Relaxed structures from a DFT study of a Si dangling bond (backed by two N and one O) near the interface of Si2N2O on Si(001)

They can include metastable forms and reference structures, such as a clean host or a free molecule. Learned potentials proposed many of the starting structures, and made any amorphous part.

A periodic cell (H15N100O50Si322, charge -1), relaxed in HSE06:
487
Lattice="11.5491 11.5491 0 -11.5491 11.5491 0 -0.0578 0.2343 28.0609" pbc="T T T"
O -4.226 7.421 0.115
O 7.287 7.533 0.051
N -0.206 0.229 0.167
N -0.264 11.764 0.22
N -8.06 14.92 0.37
N 3.507 14.896 0.38
Si -2.036 3.933 0.714
Si 5.796 7.741 0.741
Si -5.043 11.516 0.69
Si 6.57 11.503 0.68
Si -2.046 15.451 0.719
Si -5.686 7.618 0.866
Si 1.335 7.819 0.883
Si -10.158 11.907 0.892
Si 1.352 11.901 0.913
Si -6.464 15.284 0.933
Si 1.359 19.321 0.899
Si -1.099 7.83 1.019
Si -1.884 11.657 1.012
Si 9.724 11.659 0.982
Si 5.1 15.25 0.95
Si -1.078 19.365 1.006
Si 2.065 4.066 1.137
Si 2.07 15.578 1.135
Si -9.655 9.819 2.034
Si 5.531 5.798 2.112
Si -1.942 5.884 2.094
Si -5.609 9.65 2.091
Si 5.951 9.673 2.095
Si 1.874 9.832 2.055
Si -5.756 13.391 2.127
Si 5.814 13.364 2.123
Si -1.936 17.423 2.075
Si -2.009 2.079 2.245
Si 5.568 17.264 2.21
Si 1.902 6.029 2.348
Si -1.819 9.69 2.281
Si -2.042 13.624 2.271
Si -1.79 21.238 2.259
Si 1.666 2.119 2.405
Si 1.66 13.655 2.423
Si 1.905 17.537 2.362
Si -7.662 9.764 3.379
Si 3.885 9.78 3.379
Si -3.946 17.402 3.398
Si -3.919 5.824 3.458
Si -7.757 13.487 3.489
Si 3.796 13.471 3.489
Si -0.084 5.798 3.595
Si -3.793 9.626 3.579
Si 7.779 9.626 3.563
Si 0.074 9.762 3.63
Si -3.944 13.561 3.605
Si 7.634 13.552 3.588
Si -0.089 17.338 3.597
Si 0.094 21.308 3.617
Si -0.188 2.059 3.745
Si 3.809 5.963 3.668
Si 3.803 17.485 3.699
Si -0.202 13.608 3.752
Si -3.882 3.946 4.901
Si 3.824 3.911 4.854
Si -3.882 7.714 4.922
Si -0.028 7.779 4.923
Si -7.697 7.906 4.919
Si 3.857 7.916 4.912
Si -7.733 11.607 4.882
Si -3.868 11.596 4.914
Si 3.818 11.606 4.893
Si 7.695 11.592 4.904
Si 3.822 15.435 4.87
Si -3.905 15.527 4.876
Si -3.875 19.263 4.903
Si -0.021 19.325 4.916
Si -0.039 0.088 5.011
Si -0.074 3.967 5.046
Si -0.048 11.641 5.02
Si -0.085 15.514 5.053
Si -5.82 15.508 6.242
Si 5.735 15.494 6.248
Si -2.009 3.95 6.336
Si 1.926 3.913 6.266
Si -5.795 7.81 6.304
Si -1.957 7.762 6.301
Si 1.916 7.798 6.272
Si 5.761 7.815 6.293
Si -9.629 11.63 6.296
Si -5.807 11.623 6.256
Si -1.985 11.608 6.335
Si 1.915 11.631 6.301
Si 5.753 11.621 6.251
Si 9.575 11.605 6.329
Si -2.029 15.51 6.323
Si 1.918 15.452 6.273
Si -1.954 19.309 6.291
Si 1.914 19.343 6.276
Si 1.92 2.011 7.646
Si 1.934 5.84 7.613
Si 5.727 5.857 7.635
Si -5.797 13.576 7.602
Si 5.755 13.567 7.607
Si 1.933 17.384 7.614
Si 5.727 17.397 7.639
Si -1.969 5.852 7.692
Si -9.657 9.708 7.657
Si -5.797 9.735 7.664
Si -1.981 9.688 7.687
Si 1.891 9.708 7.657
Si 5.759 9.734 7.659
Si 9.572 9.686 7.68
Si -1.983 13.564 7.655
Si 1.913 13.556 7.654
Si 9.579 13.555 7.662
Si -1.97 17.403 7.688
Si -0.02 2.01 8.991
Si -3.907 5.841 9.027
Si 0.005 5.809 8.982
Si 3.818 5.828 9.013
Si -7.727 9.724 9.021
Si -0.027 9.698 9.021
Si 3.825 9.724 9.015
Si 7.654 9.729 9.05
Si -7.706 13.584 8.99
Si -3.902 13.567 9.008
Si -0.032 13.561 8.99
Si 3.841 13.58 8.991
Si 7.654 13.562 9.008
Si -3.906 17.393 9.024
Si 0.004 17.356 8.98
Si 3.817 17.375 9.017
Si -0.025 21.248 9.02
Si -3.901 9.73 9.053
Si 0.002 7.729 10.324
Si 3.823 7.764 10.329
Si 0.005 19.277 10.32
Si 3.825 19.313 10.334
Si -0.016 0.103 10.361
Si -0.007 3.905 10.397
Si -3.911 7.772 10.357
Si 7.645 7.773 10.356
Si -7.714 11.686 10.364
Si -3.896 11.678 10.403
Si -0.026 11.652 10.36
Si 3.833 11.683 10.362
Si 7.659 11.675 10.403
Si -7.734 15.462 10.415
Si -3.892 15.46 10.409
Si -0.011 15.455 10.397
Si 3.812 15.46 10.416
Si 7.656 15.456 10.409
Si -1.942 7.732 11.632
Si -1.934 19.281 11.633
Si -5.83 7.737 11.712
Si 5.72 7.732 11.702
Si 1.918 7.761 11.694
Si -9.635 11.721 11.723
Si -1.943 11.661 11.723
Si 1.908 11.717 11.716
Si 9.614 11.66 11.722
Si 1.917 19.313 11.694
Si -1.942 3.894 11.756
Si 1.894 3.901 11.815
Si -5.825 11.684 11.773
Si 5.726 11.684 11.765
Si -5.817 15.434 11.789
Si -1.943 15.447 11.76
Si 5.73 15.437 11.788
Si 1.89 15.45 11.813
Si -1.932 9.659 12.942
Si 1.906 9.745 12.949
Si -1.914 21.209 12.942
Si -1.98 5.859 13.049
Si -9.636 9.748 12.953
Si -5.85 9.687 12.995
Si 5.701 9.683 12.977
Si 1.927 5.871 13.117
Si -5.802 17.37 13.107
Si -1.973 17.412 13.057
Si 1.922 17.424 13.114
Si 5.742 17.372 13.111
Si -1.892 1.984 13.174
Si -1.899 13.535 13.175
Si 5.719 13.564 13.249
Si 1.886 13.545 13.258
Si -9.653 13.55 13.268
Si -5.828 13.564 13.257
Si -3.879 9.557 14.218
Si 7.676 9.55 14.191
Si -7.773 9.701 14.345
Si 3.781 9.692 14.327
Si -0.007 9.823 14.266
Si 0.01 21.378 14.278
Si -0.061 5.983 14.375
Si -0.054 17.541 14.388
Si -3.877 5.784 14.46
Si 3.863 5.792 14.511
Si -3.818 13.493 14.53
Si 7.732 13.494 14.519
Si -3.875 17.331 14.46
Si 3.851 17.35 14.51
Si -0.031 2.037 14.687
Si -7.75 13.537 14.72
Si 3.79 13.53 14.701
Si -0.037 13.588 14.683
Si -0.038 7.988 15.644
Si -3.885 11.378 15.617
Si 7.669 11.37 15.582
Si -3.956 7.753 15.731
Si 3.782 7.798 15.71
Si -3.944 19.308 15.715
Si 3.773 19.354 15.723
Si -0.016 19.55 15.665
Si 0.007 4.186 15.842
Si 0.005 15.737 15.846
Si -3.733 3.898 15.893
Si -7.742 11.438 15.922
Si 3.806 11.431 15.896
Si -0.119 11.488 15.926
Si -3.734 15.448 15.899
Si -0.094 23.042 15.944
Si 3.81 15.544 16.081
Si -7.709 15.55 16.109
Si -2.001 8.218 16.907
Si -5.697 10.691 16.921
Si 5.86 10.685 16.888
Si -1.993 19.785 16.896
Si 1.84 7.845 17.044
Si 5.663 8.166 17.05
Si -5.902 8.17 17.067
Si 1.852 19.411 17.091
Si -2.174 11.115 17.189
Si 1.824 11.09 17.221
Si 9.378 11.128 17.156
Si 5.902 15.209 17.226
Si -1.816 4.429 17.303
Si 1.81 4.636 17.315
Si -9.706 11.106 17.277
Si -5.611 15.206 17.286
Si -1.82 15.98 17.299
Si 1.802 16.181 17.329
N 1.882 9.422 17.918
N 1.679 6.294 18.003
N -2.457 9.579 18.046
N 9.107 9.599 18.036
O 9.319 12.567 17.988
N 1.686 17.843 18.028
N 1.912 20.992 17.99
O -2.215 12.513 18.077
N 6.12 13.736 18.248
H -1.491 3.358 18.265
N -5.399 13.737 18.309
H -1.532 14.908 18.267
O -6.243 7.242 18.419
O 5.356 7.227 18.399
Si -1.779 18.141 18.442
O 1.51 3.494 18.473
Si -1.783 6.582 18.459
N 1.95 12.206 18.548
O 1.492 15.039 18.477
N -9.586 12.217 18.616
N 6.283 16.227 18.625
Si 6.212 12.044 18.715
N -5.162 16.222 18.674
Si -5.366 12.036 18.768
N -3.298 7.15 19.076
N -3.282 18.715 19.075
Si 1.762 2.219 19.43
Si 5.55 5.969 19.432
Si 1.72 13.733 19.41
Si 5.467 17.505 19.423
Si -3.263 8.842 19.477
Si 8.307 8.858 19.466
Si 8.884 13.028 19.471
Si 6.637 14.803 19.508
N -0.528 7.029 19.633
Si 1.671 9.422 19.624
N -6.682 11.205 19.623
N 4.92 11.245 19.592
Si 3.358 11.887 19.619
Si -2.64 12.927 19.579
Si -4.817 14.791 19.565
N -0.531 18.591 19.621
Si 1.123 6.548 19.666
Si -8.216 11.895 19.731
Si 1.107 18.087 19.683
Si 1.666 20.991 19.696
H -3.669 6.664 19.886
O -4.749 9.369 19.942
O 6.822 9.388 19.914
N -4.043 11.998 19.926
N 7.557 12.022 19.858
N 3.378 13.586 19.915
H -3.621 18.241 19.906
N 4.151 5.132 19.995
O 0.101 9.633 20.006
N -8.146 13.61 19.977
N -3.218 14.505 20.046
N 8.245 14.573 19.958
N 4.076 16.665 20.002
O 0.09 21.192 20.038
N 2.117 7.891 20.3
N 2.101 19.438 20.343
O 10.164 12.759 20.425
N 2.626 10.562 20.458
O -1.396 12.554 20.538
N -9.023 10.624 20.614
Si 4.096 14.939 20.649
Si -0.708 8.398 20.701
Si 5.534 10.035 20.749
Si -7.386 14.974 20.675
Si -0.701 19.935 20.71
N 1.382 5.309 20.762
O -5.306 6.444 20.823
O 6.281 6.512 20.834
Si -6.046 9.994 20.777
O 5.693 14.654 20.833
N 1.299 16.846 20.795
N 0.846 2.507 20.945
N -2.33 8.784 20.929
N 0.781 14.004 20.889
O -5.796 14.673 20.873
N -2.315 20.34 20.928
Si 3.035 5.501 21.233
Si 2.959 16.982 21.253
N -6.839 8.561 21.443
N 4.725 8.632 21.456
Si -0.674 2.1 21.587
Si -4.074 11.855 21.647
Si 7.56 11.881 21.576
Si -3.094 3.267 21.669
Si -0.579 13.343 21.724
O -1.487 3.52 21.764
Si 1.385 3.918 21.791
Si 3.047 8.18 21.797
Si -2.995 14.706 21.771
Si 1.282 15.398 21.765
N 3.009 15.378 21.85
Si 3.062 19.647 21.818
N 3.102 3.909 21.887
O -1.392 14.793 21.949
N -5.559 11.124 22.023
N 6.106 11.132 21.983
H -3.852 4.426 22.12
Si -5.678 7.401 22.111
Si 5.906 7.485 22.111
Si 2.452 10.82 22.108
O -0.079 8.18 22.176
H -3.673 15.926 22.196
O -0.037 19.694 22.173
Si -9.134 10.772 22.29
N 8.782 10.98 22.333
N -2.899 10.91 22.382
O 1.176 11.724 22.371
N 3.067 6.626 22.495
Si -2.907 9.243 22.481
Si 8.708 9.294 22.476
N 8.089 13.316 22.47
N 3.042 18.093 22.526
O 3.713 11.641 22.621
N -3.502 13.25 22.563
N -4.413 8.413 22.735
N 7.186 8.492 22.743
O -7.959 11.739 22.734
N 2.444 9.329 22.896
O -10.457 11.445 22.873
N -8.983 9.244 22.98
N -0.762 1.46 23.21
Si 5.183 11.843 23.21
Si -6.448 11.891 23.245
N -0.74 12.653 23.34
N 0.82 4.306 23.421
Si 9.187 12.276 23.4
N 5.219 13.546 23.419
N -6.388 13.606 23.405
H -5.496 14.08 23.397
H 6.092 14.051 23.439
N 5.384 6.423 23.465
Si -2.403 12.16 23.469
N 0.797 15.7 23.459
N 5.357 17.881 23.475
H -4.787 8.756 23.619
H 6.811 8.834 23.627
Si -0.514 8.094 23.735
Si -0.451 19.565 23.735
Si 0.847 1.13 23.894
O -3.617 6.008 23.881
N -1.045 6.508 23.939
N -1.895 9.095 23.93
O -3.596 17.592 23.866
N -1.006 17.985 23.929
N -1.794 20.648 23.907
Si 3.765 6.08 23.999
Si 1.011 12.155 24.019
N 2.29 13.48 24.038
N -9.335 13.744 23.966
Si 3.747 17.439 23.999
Si 3.913 14.079 24.344
Si -7.666 14.234 24.312
Si -0.217 5.139 24.413
N 3.472 15.772 24.408
Si -0.223 16.586 24.445
N 3.493 4.409 24.466
Si 1.887 9.732 24.506
Si -5.04 5.936 24.624
Si 1.888 15.032 24.623
Si -5.02 17.532 24.605
Si 2.171 20.868 24.638
Si 1.897 3.755 24.676
Si -2.347 5.925 24.833
N 0.772 8.361 24.825
N 5.418 11.334 24.821
N -6.208 11.384 24.848
Si -2.335 17.458 24.829
N 0.878 19.711 24.831
N 8.574 11.578 24.898
N -1.637 4.358 25.024
H -9.815 10.643 24.972
N -3.1 11.514 24.957
N -1.686 15.868 25.036
H 5.153 10.41 25.128
H -6.42 10.447 25.16
N 3.191 7.002 25.347
Si -2.379 10.007 25.315
Si 9.251 10.037 25.263
O -5.007 16.045 25.254
O 6.531 15.999 25.265
N 3.188 18.257 25.427
O -10.946 12.291 25.453
O 0.634 12.306 25.642
O 6.447 7.149 25.741
O -8.096 9.234 25.703
O 3.106 9.606 25.691
N 0.725 5.61 25.832
O -5.123 7.096 25.77
Si 1.483 7.131 25.808
N 0.603 17.079 25.917
Si 1.491 18.489 25.883
N 4.185 13.624 26.036
N -7.427 13.695 25.98
O 8.126 9.204 26.099
Si 5.451 12.503 26.081
Si -6.159 12.565 26.084
O -3.474 9.154 26.172
N -4.699 13.514 26.16
N 6.896 13.486 26.151
O -2.637 18.233 26.233
N 1.625 3.301 26.335
O -2.652 6.651 26.255
O -1.153 10.484 26.284
N -1.792 13.254 26.347
N 9.827 13.297 26.334
N 1.66 14.791 26.336
O -1.09 22.047 26.261
Si -3.325 12.507 26.389
Si 8.296 12.529 26.371
Si -1.755 3.443 26.451
Si 3.427 8.237 26.549
Si 11.009 12.035 26.536
Si -1.796 14.945 26.46
Si -3.866 7.666 26.622
Si -0.59 12.015 26.586
Si 6.89 15.149 26.621
Si -4.672 15.181 26.611
Si -3.841 19.274 26.575
Si 3.537 19.446 26.637
Si -8.622 14.036 27.146
Si 0.81 4.507 27.237
Si 2.955 13.983 27.165
Si 0.792 15.942 27.246
N -3.154 3.871 27.366
N 1.931 7.8 27.351
N -3.177 15.429 27.38
N 1.974 19.212 27.386
O 5.494 11.629 27.463
O -6.14 11.709 27.482
O 4.66 8.302 27.585
O -5.755 15.783 27.606
O 5.83 15.761 27.636
N -0.742 4.044 27.689
O -6.857 7.994 27.73
H -1.583 8.19 27.675
N -0.756 15.473 27.711
H -1.556 19.741 27.661
O -9.15 12.612 27.788
O 2.41 12.586 27.849
N -3.446 11.843 28.04
N 8.172 11.843 28.011
